Relaxed structures: GaAs0.5Sb0.5/AlAs on In0.048Ga0.952As(001)

Each layer is strained to the substrate's lattice, and an alloy is one quasirandom cell.

Bulk GaAs0.5Sb0.5, strained in its (001) plane (8 As, 16 Ga and 8 Sb atoms), relaxed in r2SCAN+rVV10:
32
Lattice="8.0214 0 0 0 8.0214 0 0 0 12.1096" pbc="T T T"
Ga 7.917 3.905 0.752
Ga 8.016 0.09 0.861
Ga 4.13 4.013 0.866
Ga 4.008 0.004 0.972
As 1.967 0.04 2.327
As 6.047 0.027 2.324
Sb 1.978 3.989 2.313
As 6.061 3.977 2.326
Ga 6.11 6.017 3.688
Ga 6.025 1.997 3.785
Ga 1.897 6.125 3.785
Ga 2.005 1.913 3.88
As 4.044 1.96 5.242
As 7.995 1.974 5.245
As 7.982 6.055 5.242
Sb 4.034 6.043 5.255
Ga 8.017 4.014 6.597
Ga 7.932 0.006 6.708
Ga 4.008 3.891 6.701
Ga 4.116 0.104 6.814
Sb 1.98 0.035 8.287
As 6.059 0.048 8.266
Sb 1.967 3.967 8.274
Sb 6.047 3.982 8.27
Ga 6.018 6.132 9.719
Ga 6.114 1.906 9.839
Ga 2.013 6.008 9.84
Ga 1.889 2.004 9.961
Sb 4.039 1.974 11.408
As 7.973 1.962 11.412
Sb 7.986 6.042 11.391
Sb 4.055 6.054 11.404

Bulk AlAs, strained in its (001) plane (AlAs), relaxed in r2SCAN+rVV10:
{"group": "I-4m2", "cell": {"a": 4.011, "c": 5.658}, "sites": [["Al", "2d", 0, 0.5, 0.75], ["As", "2b", 0, 0, 0.5]]}

A superlattice of the two layers (24 Al, 38 As, 24 Ga and 10 Sb atoms), relaxed in r2SCAN:
96
Lattice="8.0214 0 0 0 8.0214 0 0 0 35.1575" pbc="T T T"
Ga 8.016 0.021 0.826
Ga 4.091 4.013 0.793
Ga 7.955 3.985 0.76
Ga 4.012 0 0.859
As 1.987 0.022 2.273
As 6.029 0.013 2.265
Sb 1.997 4 2.321
As 6.037 3.993 2.263
Ga 6.021 1.998 3.724
Ga 6.074 6.016 3.658
Ga 2.005 1.896 3.842
Ga 1.915 6.138 3.777
As 4.049 1.952 5.214
As 7.988 1.97 5.209
As 7.97 6.058 5.204
Sb 4.033 6.045 5.268
Ga 8.013 4.015 6.573
Ga 7.933 0.004 6.69
Ga 4.008 3.878 6.695
Ga 4.12 0.11 6.816
Sb 1.978 0.037 8.288
As 6.065 0.051 8.266
Sb 1.962 3.965 8.27
Sb 6.049 3.982 8.268
Ga 6.017 6.136 9.727
Ga 6.114 1.906 9.849
Ga 2.015 6.006 9.849
Ga 1.888 2.005 9.97
Sb 4.041 1.972 11.43
As 7.971 1.954 11.428
Sb 7.985 6.044 11.409
Sb 4.058 6.061 11.428
Ga 7.91 3.899 12.877
Ga 8.019 0.09 13.008
Ga 4.146 4.014 13.002
Ga 4.005 0.008 13.128
Sb 1.976 3.986 14.423
As 1.963 0.048 14.496
As 6.053 0.034 14.487
As 6.071 3.973 14.481
Ga 6.124 6.017 15.853
Ga 1.881 6.099 15.919
Ga 2.004 1.949 16.038
Ga 6.027 2 15.972
As 4.03 1.989 17.434
As 8.008 1.995 17.441
Sb 4.02 6.024 17.376
As 7.997 6.031 17.431
Al 8.02 4.01 18.847
Al 8.002 0.004 18.871
Al 4.03 0.08 18.948
Al 4.01 3.922 18.922
As 1.986 0.013 20.311
As 6.037 0.014 20.347
As 1.985 3.996 20.309
As 6.035 3.997 20.313
Al 2.005 6.015 21.724
Al 6.017 6.009 21.737
Al 1.985 2.005 21.751
Al 6.036 2.014 21.764
As 0.003 2.008 23.194
As 4.008 2.008 23.157
As 0.003 6.014 23.159
As 4.008 6.014 23.154
Al 4.01 -0.001 24.581
Al 0.002 4.019 24.597
Al 4.009 4.011 24.583
Al 0.001 8.014 24.594
As 2.009 4.013 26.011
As 6.013 4.013 26.011
As 2.009 8.019 26.012
As 6.013 8.019 26.011
Al 2.007 2.007 27.431
Al 6.016 2.006 27.434
Al 2.007 6.014 27.434
Al 6.015 6.015 27.437
As 0.003 2.008 28.856
As 4.009 2.008 28.857
As 0.003 6.013 28.857
As 4.008 6.012 28.854
Al 0.009 0 30.275
Al 0.001 4.01 30.288
Al 4.011 4.013 30.284
Al 4.003 8.018 30.27
As 2.008 4.014 31.713
As 6.014 4.014 31.711
As 2.009 8.018 31.71
As 6.014 8.017 31.673
Al 2.017 2.005 33.13
Al 6.004 1.985 33.103
Al 2.006 6.016 33.146
Al 6.017 6.036 33.118
As 8.007 1.986 34.508
As 4.024 1.99 34.553
As 4.026 6.034 34.554
As 8.009 6.031 34.551
